Relaxed structures from a DFT study of Sb on Hf's site in HfSiO4 (I41/amd)

They can include metastable forms and reference structures, such as a clean host or a free molecule. Learned potentials proposed many of the starting structures, and made any amorphous part.

A periodic cell (Hf29O120SbSi30, charge -1), relaxed in r2SCAN:
180
Lattice="9.8719 3.2906 8.956 3.2906 -9.8719 -8.956 -3.2906 9.8719 -8.956" pbc="T T T"
O -0.003 1.204 -16.006
O 1.21 -3.291 -14.509
O 1.211 -0.002 -13.852
Hf 3.286 0.001 -13.436
Si 0.001 3.281 -13.43
O 3.289 -2.07 -13.057
O 3.301 2.083 -13.011
O 0 4.501 -12.358
O 0.005 2.072 -12.345
Si 3.29 -3.291 -11.982
Si 3.295 3.304 -11.942
O 2.076 0.022 -11.533
O 4.502 0.017 -11.531
O -2.078 6.577 -11.512
O 2.011 -3.29 -11.003
O 4.569 -3.291 -11.003
O 2.077 3.321 -10.872
O 4.513 3.325 -10.872
Si 3.292 -6.65 -10.452
Si 3.289 0.068 -10.452
Hf 0.01 3.289 -10.451
Hf 6.581 3.291 -10.449
O 6.592 -1.206 -10.042
O 0.007 1.217 -10.025
O 6.571 1.218 -10.03
O 0 5.366 -10.029
O 3.288 -7.885 -9.407
O 3.292 1.304 -9.407
O 3.297 5.384 -9.367
O 3.294 -5.501 -9.329
O 3.286 -1.081 -9.329
Sb 3.29 -3.291 -8.956
Si 0 -0.002 -8.954
Si 6.579 0 -8.957
Hf 3.296 3.318 -8.951
Si 0 6.581 -8.956
O 5.5 -3.286 -8.582
O 1.224 3.296 -8.539
O 5.369 3.3 -8.538
O 7.793 3.281 -8.538
O 5.375 -6.593 -7.869
O 1.206 0.011 -7.869
O 5.374 0.012 -7.87
O 7.798 -0.007 -7.886
O -1.216 6.581 -7.882
O 1.215 6.581 -7.882
Hf 3.291 -6.584 -7.459
Si 6.649 -3.289 -7.459
Hf 3.289 0.002 -7.459
Si 0.011 3.287 -7.465
Si 6.581 3.29 -7.462
Hf 3.292 6.592 -7.46
O 3.292 2.086 -7.05
O 9.866 2.065 -7.037
O 3.296 4.516 -7.037
O 3.29 -4.57 -6.908
O 3.29 -2.011 -6.908
O 6.598 -4.503 -6.38
O 6.603 -2.076 -6.378
O -0.001 2.075 -6.385
O 6.588 2.077 -6.386
O 0.004 4.504 -6.399
O 6.574 4.504 -6.386
O -0.005 8.658 -6.399
Hf 6.579 -6.578 -5.967
Hf 0.002 -0.004 -5.967
Hf 6.577 0.001 -5.971
Si 3.294 3.293 -5.97
Si 9.868 3.288 -5.97
Hf 0 6.581 -5.977
Hf 6.584 6.58 -5.971
Si 3.29 -3.291 -5.929
O 8.653 -0.006 -5.566
O 2.08 6.581 -5.553
O 4.509 6.587 -5.566
O 4.514 -6.618 -5.536
O 2.066 0.037 -5.536
O 4.514 0.039 -5.534
O 8.648 6.542 -5.534
O 2.07 -3.292 -4.854
O 4.511 -3.29 -4.854
O 8.664 -3.302 -4.9
O 2.079 3.292 -4.896
O 4.509 3.281 -4.895
O 8.653 3.3 -4.895
O 2.068 9.871 -4.889
Hf 6.582 -3.287 -4.475
Si 3.289 0.01 -4.474
Si 9.861 -0.001 -4.481
Hf 0.003 3.289 -4.48
Hf 6.581 3.291 -4.478
Si 3.3 6.582 -4.481
O 6.58 -5.36 -4.066
O 6.579 -1.211 -4.059
O -0.012 1.207 -4.055
O 6.591 1.218 -4.06
O 0 5.361 -4.101
O 6.571 5.363 -4.06
O 6.583 7.792 -4.059
O 9.88 -5.367 -3.403
O 3.29 -1.21 -3.402
O 9.835 -1.224 -3.419
O 3.285 1.218 -3.389
O 9.833 1.223 -3.421
O 3.329 5.358 -3.421
O 3.327 7.805 -3.419
Hf 3.29 -3.291 -2.978
Hf 9.875 -3.288 -2.988
Si 6.578 0.004 -2.985
Hf 3.291 3.294 -2.984
Hf 9.871 3.287 -2.984
Si 6.583 6.577 -2.985
Hf 3.286 9.869 -2.988
O 5.367 -3.286 -2.556
O 7.796 -3.291 -2.57
O 11.95 -3.308 -2.575
O 1.214 3.269 -2.577
O 5.367 3.283 -2.569
O 7.794 3.298 -2.569
O 5.365 9.872 -2.57
O 1.213 -0.03 -1.916
O 5.355 0.005 -1.918
O 7.785 0.002 -1.905
O 5.377 6.579 -1.905
O 7.807 6.576 -1.918
Si 6.585 -3.279 -1.49
Hf 3.28 0.002 -1.495
Hf 9.869 -0.001 -1.496
Si 6.581 3.291 -1.493
Hf 3.293 6.582 -1.496
Si 6.577 9.86 -1.49
O 9.881 -4.509 -1.074
O 3.29 -2.075 -1.073
O 9.86 -2.085 -1.086
O 3.283 2.074 -1.069
O 9.859 2.083 -1.085
O 3.302 4.498 -1.085
O 6.575 -2.066 -0.416
O 6.571 2.078 -0.418
O 6.59 4.503 -0.418
O 6.586 8.647 -0.416
O 6.574 11.069 -0.411
Si 9.874 -3.29 -0.001
Hf 6.553 0.005 -0.004
Si 3.29 3.293 0.002
Hf 6.608 6.576 -0.004
Hf 6.575 13.135 0.005
O 2.066 -0.006 0.417
O 4.487 0.007 0.411
O 10.952 -0.005 0.374
O 8.674 6.574 0.411
O 8.567 0.002 0.452
O 4.594 6.579 0.452
O 8.655 -3.284 1.07
O 11.079 -3.303 1.086
O 4.508 3.3 1.075
O 8.654 3.281 1.075
Si 3.279 0.004 1.491
Si 9.803 -0.001 1.497
Hf 6.581 3.291 1.494
Hf 6.579 9.861 1.496
O 6.551 -1.213 1.917
O 6.546 1.222 1.917
O 6.615 5.359 1.917
O 6.611 7.794 1.917
O 9.849 -1.214 2.578
O 3.29 1.215 2.571
O 9.855 1.212 2.576
Si 6.567 0.005 2.987
Si 6.594 6.576 2.987
O 5.366 3.299 3.404
O 7.796 3.282 3.404
O 7.788 0.011 4.056
O 7.803 6.582 4.067
Hf 9.87 -0.004 4.481
Si 6.581 3.29 4.478
O 9.872 2.069 4.89
O 6.572 2.076 5.553
Si 9.867 3.277 5.97
O 8.649 3.256 7.04
